Relaxed point defects in Ag2ZrO3 (C2/m)

Each is one defect in a periodic cell, named by the atoms that it adds and removes. Nearby atoms may have rearranged, and its site needn't be the most stable one. Unless it was free, the lattice is the bulk crystal's, which may come from another functional.

One Ag vacancy (Ag19O30Zr10, charge -1), loosely relaxed in r2SCAN:
59
Lattice="0 -9.9438 0 -7.6957 0 6.4139 -6.6934 -4.9719 -6.3573" pbc="T T T"
O -7.838 -12.931 -5.218
O -7.254 -9.948 -5.206
O -7.839 -6.965 -5.218
Ag -7.681 -13.059 -3.168
Ag -4.774 -11.779 -3.168
Ag -7.641 -9.946 -3.171
Ag -4.789 -8.116 -3.171
Ag -7.663 -6.835 -3.171
Ag -4.75 -4.975 -3.175
O -2.33 -9.947 -1.163
O -7.513 -12.983 -1.106
O -10.399 -11.88 -1.087
O -4.636 -11.884 -1.108
O -8.035 -9.944 -1.13
O -10.391 -8.006 -1.092
O -4.63 -8.005 -1.114
O -7.517 -6.906 -1.104
O -1.769 -6.906 -1.143
O -10.912 -4.973 -1.129
O -5.155 -4.972 -1.137
O -1.768 -3.047 -1.146
Zr -11.554 -13.287 0.039
Zr -8.642 -11.604 0.022
Ag -5.74 -9.946 -0.004
Zr -8.641 -8.287 0.029
Zr -2.836 -8.312 0.007
Zr -11.553 -6.607 0.034
Zr -5.745 -6.632 0.01
Zr -5.746 -3.317 0.019
Zr -2.833 -1.639 0.003
Ag -11.54 -9.949 0.061
Ag -8.649 -4.975 0.065
Ag -2.848 -4.976 0.088
O -6.871 -8.011 1.146
O -4 -6.918 1.141
O -3.996 -3.033 1.139
O -6.878 -1.94 1.149
O -12.629 -11.885 1.191
O -9.224 -9.946 1.184
O -3.47 -9.948 1.171
O -12.622 -8.014 1.184
O -9.759 -6.918 1.157
O -12.056 -4.976 1.21
O -6.352 -4.976 1.172
O -9.755 -3.032 1.153
Ag -9.627 -9.948 3.223
Ag -6.726 -8.088 3.212
Ag -9.599 -6.805 3.214
Ag -3.845 -6.813 3.205
Ag -6.746 -4.976 3.214
Ag -9.619 -3.148 3.213
Ag -3.854 -3.135 3.203
Ag -6.712 -1.861 3.211
Ag -3.844 -0.003 3.2
O -7.129 -4.975 5.249
O -6.55 -7.962 5.261
O -6.553 -1.985 5.261
Zr -7.698 -6.66 6.401
Zr -7.698 -3.291 6.402

One Zr vacancy (Ag20O30Zr9, charge -4), relaxed in r2SCAN:
59
Lattice="0 -9.9438 0 -7.6957 0 6.4139 -6.6934 -4.9719 -6.3573" pbc="T T T"
O -7.779 -6.677 -5.29
O -8.049 -13.25 -5.071
O -7.377 -9.58 -5.04
Ag -10.527 -11.822 -3.157
Ag -4.846 -8.155 -3.175
Ag -7.679 -6.727 -3.226
Ag -4.691 -4.986 -3.176
Ag -7.668 -13.121 -3.113
Ag -4.645 -11.785 -3.142
Ag -7.675 -9.854 -3.089
O -2.403 -9.933 -1.168
O -7.592 -6.959 -1.162
O -2.158 -6.879 -1.226
O -5.179 -5.02 -1.162
O -7.396 -12.911 -1.096
O -4.612 -11.952 -1.108
O -10.266 -11.904 -1.103
O -8.005 -9.981 -1.075
O -10.453 -8.076 -1.094
O -4.798 -8.136 -1.101
O -10.696 -5.019 -1.087
O -1.776 -2.967 -1.14
Zr -5.792 -6.685 -0.054
Zr -11.538 -13.206 0.02
Ag -11.851 -10.078 -0.007
Ag -5.811 -10.004 0.011
Zr -8.706 -8.333 0.024
Zr -2.847 -8.234 0.022
Zr -11.53 -6.586 0.001
Zr -5.684 -3.365 0.027
Zr -2.856 -1.615 0.041
Zr -8.594 -11.656 0.094
Ag -2.536 -5.102 0.083
Ag -8.582 -5.034 0.065
O -3.694 -9.995 1.133
O -6.99 -7.939 1.139
O -6.373 -5.014 1.125
O -9.589 -3.159 1.145
O -3.927 -3.114 1.135
O -9.211 -9.99 1.205
O -12.605 -7.938 1.184
O -9.781 -6.981 1.161
O -4.125 -6.946 1.151
O -11.982 -4.961 1.213
O -6.802 -1.999 1.215
O -12.244 -11.869 1.28
Ag -6.682 -4.885 3.142
Ag -9.702 -9.957 3.219
Ag -6.734 -8.139 3.158
Ag -9.749 -6.805 3.194
Ag -9.557 -3.175 3.22
Ag -3.858 -3.201 3.201
Ag -3.851 -0.027 3.202
Ag -6.707 -1.76 3.278
O -6.342 -8.257 5.114
O -6.989 -4.59 5.088
O -6.619 -1.691 5.345
Ag -7.693 -9.578 6.406
Zr -7.695 -3.317 6.412

One Zr vacancy (Ag20O30Zr9, charge -3, atomic moments summing to 0.9 μB), relaxed in r2SCAN:
59
Lattice="0 -9.9438 0 -7.6957 0 6.4139 -6.6934 -4.9719 -6.3573" pbc="T T T"
O -7.733 -6.566 -5.316
O -7.862 -13.413 -5.208
O -7.448 -9.509 -5.04
Ag -7.595 -13.233 -3.196
Ag -10.533 -11.861 -3.155
Ag -4.669 -11.777 -3.152
Ag -4.841 -8.124 -3.173
Ag -7.66 -6.679 -3.218
Ag -4.659 -4.989 -3.152
Ag -7.711 -9.804 -3.088
O -7.414 -12.927 -1.152
O -2.445 -9.926 -1.193
O -2.124 -6.869 -1.216
O -10.323 -11.929 -1.111
O -4.627 -11.946 -1.117
O -8.014 -9.984 -1.079
O -4.766 -8.121 -1.095
O -10.432 -8.048 -1.086
O -7.562 -6.972 -1.142
O -10.726 -4.996 -1.095
O -5.169 -5.036 -1.143
O -1.76 -2.927 -1.134
Zr -11.573 -13.199 0.036
Ag -11.8 -10.04 0.046
Ag -5.8 -9.998 -0.043
Zr -8.677 -8.339 0.043
Zr -2.819 -8.231 0.005
Zr -5.78 -6.703 -0.018
Zr -11.486 -6.575 0.019
Zr -5.711 -3.371 0.007
Zr -2.901 -1.607 0.023
Zr -8.606 -11.674 0.06
Ag -2.576 -5.078 0.051
Ag -8.591 -5.025 0.101
O -3.671 -9.978 1.137
O -6.365 -5.016 1.13
O -9.622 -3.146 1.138
O -3.946 -3.088 1.128
O -9.226 -10.007 1.184
O -6.972 -7.953 1.198
O -12.622 -7.889 1.18
O -9.766 -6.972 1.167
O -4.069 -6.968 1.16
O -11.939 -4.95 1.236
O -6.832 -2.01 1.193
O -12.278 -11.854 1.267
Ag -6.644 -4.841 3.142
Ag -9.737 -9.966 3.192
Ag -6.799 -8.239 3.246
Ag -9.724 -6.8 3.202
Ag -3.855 -3.166 3.202
Ag -9.562 -3.147 3.218
Ag -3.855 -0.023 3.199
Ag -6.73 -1.708 3.267
O -6.904 -4.519 5.091
O -6.541 -8.424 5.258
O -6.661 -1.587 5.365
Ag -7.696 -9.846 6.41
Zr -7.693 -3.31 6.411

One interstitial Ag atom (Ag21O30Zr10, charge +1), relaxed in r2SCAN:
61
Lattice="0 -9.9438 0 -7.6957 0 6.4139 -6.6934 -4.9719 -6.3573" pbc="T T T"
Zr -6.695 -11.588 -6.331
Zr -6.696 -8.3 -6.327
O -7.822 -12.956 -5.172
O -7.292 -9.945 -5.171
O -7.83 -6.937 -5.169
Ag -6.653 -4.981 -4.881
Ag -7.744 -12.982 -3.092
Ag -10.535 -11.765 -3.113
Ag -4.784 -11.786 -3.144
Ag -7.671 -9.943 -3.13
Ag -10.551 -8.121 -3.114
Ag -4.802 -8.096 -3.146
Ag -7.74 -6.91 -3.089
Ag -10.547 -4.971 -3.119
Ag -4.499 -4.968 -3.039
O -2.342 -9.945 -1.152
O -10.391 -11.882 -1.054
O -4.648 -11.883 -1.081
O -8.032 -9.94 -1.093
O -10.386 -8 -1.057
O -4.639 -7.999 -1.087
O -1.748 -6.931 -1.089
O -10.969 -4.97 -1.085
O -5.071 -4.97 -1.053
O -7.515 -3.048 -1.055
O -1.745 -3.007 -1.092
O -7.525 -6.887 -1.048
Ag -11.536 -9.942 0.043
Ag -5.738 -9.944 0.001
Zr -2.899 -8.281 0.043
Zr -2.902 -1.663 0.037
Zr -11.485 -13.253 0.086
Zr -8.625 -11.591 0.059
Zr -8.628 -8.295 0.069
Zr -11.486 -6.632 0.081
Zr -5.755 -6.619 0.051
Ag -8.651 -4.971 0.104
Ag -2.849 -4.973 0.13
Zr -5.758 -3.326 0.062
O -12.647 -11.908 1.212
O -9.293 -9.946 1.186
O -3.427 -9.945 1.204
O -12.642 -7.982 1.207
O -6.856 -8.031 1.165
O -9.744 -6.913 1.206
O -4.007 -6.923 1.188
O -6.366 -4.975 1.208
O -9.736 -3.035 1.201
O -4.001 -3.024 1.184
O -6.867 -1.921 1.172
O -12.039 -4.971 1.281
Ag -9.858 -9.949 3.172
Ag -6.65 -8.007 3.207
Ag -6.735 -4.972 3.246
Ag -6.645 -1.931 3.21
Ag -9.588 -6.813 3.266
Ag -9.605 -3.138 3.266
Ag -7.713 -9.935 5.033
O -6.555 -7.973 5.288
O -7.101 -4.971 5.289
O -6.562 -1.964 5.292

O in place of one Ag atom (Ag19O31Zr10, charge +1), loosely relaxed in r2SCAN:
60
Lattice="0 -9.9438 0 -7.6957 0 6.4139 -6.6934 -4.9719 -6.3573" pbc="T T T"
O -7.358 -9.935 -5.301
O -7.762 -13.04 -5.22
O -7.797 -6.871 -5.247
Ag -9.129 -9.498 -4.139
Ag -7.607 -12.808 -3.173
Ag -4.749 -11.799 -3.179
Ag -4.765 -8.086 -3.21
Ag -7.608 -6.932 -3.209
Ag -4.834 -4.971 -3.168
O -8.002 -10.441 -2.606
O -8.182 -10.052 -1.241
O -2.264 -9.951 -1.195
O -4.606 -7.992 -1.158
O -5.247 -4.996 -1.165
O -1.711 -2.993 -1.16
O -7.472 -12.936 -1.091
O -10.358 -11.992 -1.109
O -4.611 -11.951 -1.111
Ag -11.472 -10 -1.131
O -10.421 -7.961 -1.088
O -7.503 -7.024 -1.146
O -1.711 -6.961 -1.14
O -10.93 -4.985 -1.099
Ag -8.573 -4.983 -1.137
Zr -2.878 -8.263 -0.065
Zr -2.861 -1.663 -0.084
Zr -5.709 -6.642 -0.006
Zr -0.028 -6.593 0.021
Zr -5.694 -3.385 0.021
Zr -0.013 -3.328 -0.007
Zr -11.564 -13.259 0.095
Zr -8.664 -11.71 0.127
Zr -8.676 -8.237 0.068
Zr -11.533 -6.621 0.137
Ag -5.78 -9.977 1.043
O -9.078 -9.96 1.136
O -3.463 -9.956 1.132
O -3.991 -6.955 1.132
O -12.654 -11.879 1.177
O -12.637 -8.034 1.151
O -6.893 -7.991 1.151
O -9.727 -6.899 1.167
O -12.139 -4.968 1.225
O -6.331 -5.013 1.158
O -9.789 -3.069 1.196
O -3.922 -3.099 1.174
O -6.872 -2.038 1.204
Ag -6.83 -4.99 3.144
Ag -9.507 -9.936 3.185
Ag -3.865 -9.896 3.192
Ag -6.762 -8.023 3.227
Ag -3.849 -6.957 3.175
Ag -9.577 -6.811 3.231
Ag -9.643 -3.158 3.238
Ag -4.165 -2.828 3.241
Ag -6.836 -1.848 3.272
O -7.083 -4.961 5.208
O -6.593 -8.038 5.272
O -6.618 -1.81 5.313
Ag -7.738 -9.911 6.364

O in place of one Ag atom (Ag19O31Zr10, charge -1), loosely relaxed in r2SCAN:
60
Lattice="0 -9.9438 0 -7.6957 0 6.4139 -6.6934 -4.9719 -6.3573" pbc="T T T"
O -7.264 -9.971 -5.267
O -7.808 -12.912 -5.217
O -7.867 -7.013 -5.205
Ag -6.659 -5.079 -5.117
O -7.825 -12.674 -3.757
Ag -4.951 -11.95 -3.169
Ag -7.715 -10.215 -3.179
Ag -4.813 -7.993 -3.177
Ag -10.502 -11.831 -3.128
Ag -7.734 -7.208 -3.147
Ag -4.61 -4.963 -3.083
Ag -7.801 -4.594 -2.499
O -10.391 -11.884 -1.07
O -4.658 -11.929 -1.101
O -8.096 -9.951 -1.098
Ag -5.804 -9.951 -1.068
O -2.307 -9.956 -1.128
O -10.396 -8.002 -1.066
O -4.649 -7.981 -1.116
O -1.741 -7.003 -1.118
O -7.507 -6.944 -1.115
O -10.942 -4.983 -1.113
O -5.198 -4.955 -1.105
O -1.785 -3.033 -1.124
O -7.519 -12.933 -0.988
Zr -11.485 -13.257 -0.009
Zr -2.926 -8.317 -0.005
Zr -11.489 -6.624 0.02
Zr -2.901 -1.656 -0.012
Zr -8.651 -11.636 0.083
Zr -8.657 -8.27 0.072
Zr -5.805 -6.596 0.052
Zr -5.842 -3.298 0.099
O -4.014 -6.942 1.144
Ag -2.902 -4.938 1.063
O -12.71 -11.943 1.163
O -9.208 -9.919 1.247
O -3.398 -9.942 1.194
O -12.68 -7.98 1.183
O -6.895 -7.975 1.159
O -9.813 -6.969 1.207
O -12.056 -4.966 1.244
O -6.311 -4.976 1.21
O -9.838 -2.959 1.219
O -4.031 -2.963 1.201
O -6.878 -1.884 1.229
Ag -11.524 -9.99 1.318
Ag -3.901 -9.964 3.2
Ag -6.732 -8.144 3.201
Ag -9.595 -6.857 3.242
Ag -6.658 -4.956 3.216
Ag -9.681 -3.118 3.248
Ag -9.417 -9.947 3.316
Ag -3.951 -3.112 3.265
Ag -6.733 -1.74 3.263
O -6.562 -8.029 5.246
O -7.064 -4.943 5.215
O -6.599 -1.894 5.31
Zr -7.651 -6.6 6.258
Zr -7.701 -3.314 6.319

Ag in place of one Zr atom (Ag21O30Zr9, charge -3), relaxed in r2SCAN:
60
Lattice="0 -9.9438 0 -7.6957 0 6.4139 -6.6934 -4.9719 -6.3573" pbc="T T T"
Zr -6.692 -8.294 -6.354
Ag -6.68 -14.695 -6.332
O -7.795 -6.733 -5.274
O -8.029 -13.255 -5.08
O -7.413 -9.655 -5.084
Ag -10.523 -11.815 -3.156
Ag -4.638 -11.779 -3.152
Ag -4.845 -8.144 -3.169
Ag -7.683 -6.738 -3.212
Ag -4.691 -4.976 -3.169
Ag -7.689 -13.15 -3.103
Ag -7.719 -9.865 -3.111
O -2.386 -9.931 -1.164
O -2.114 -6.863 -1.194
O -5.175 -5.011 -1.156
O -7.417 -12.929 -1.088
O -10.271 -11.91 -1.102
O -4.613 -11.95 -1.114
O -8.022 -9.969 -1.086
O -10.441 -8.055 -1.089
O -4.777 -8.116 -1.098
O -7.586 -6.936 -1.147
O -10.728 -5.015 -1.091
O -1.755 -2.97 -1.144
Zr -11.505 -13.225 0.021
Ag -11.644 -9.984 0.001
Ag -5.804 -9.994 0.024
Zr -8.684 -8.32 0.029
Zr -2.876 -8.256 0.024
Zr -5.792 -6.674 -0.041
Zr -11.527 -6.587 0.017
Ag -2.739 -5.008 0.043
Zr -5.701 -3.352 0.026
Zr -2.863 -1.621 0.027
Zr -8.587 -11.641 0.086
Ag -8.594 -5.026 0.075
O -3.663 -9.993 1.133
O -6.963 -7.959 1.14
O -6.362 -5.005 1.133
O -9.607 -3.136 1.147
O -3.941 -3.096 1.139
O -12.268 -11.836 1.249
O -9.203 -9.979 1.208
O -12.625 -7.937 1.193
O -9.781 -6.979 1.168
O -4.113 -6.949 1.153
O -11.985 -4.952 1.22
O -6.805 -1.978 1.208
Ag -9.675 -9.952 3.224
Ag -6.712 -8.171 3.161
Ag -9.746 -6.81 3.207
Ag -6.646 -4.884 3.157
Ag -9.554 -3.168 3.218
Ag -3.857 -3.188 3.205
Ag -3.854 -0.024 3.2
Ag -6.705 -1.756 3.272
O -6.365 -8.251 5.138
O -6.948 -4.643 5.124
O -6.612 -1.732 5.34
Ag -7.69 -6.626 6.407
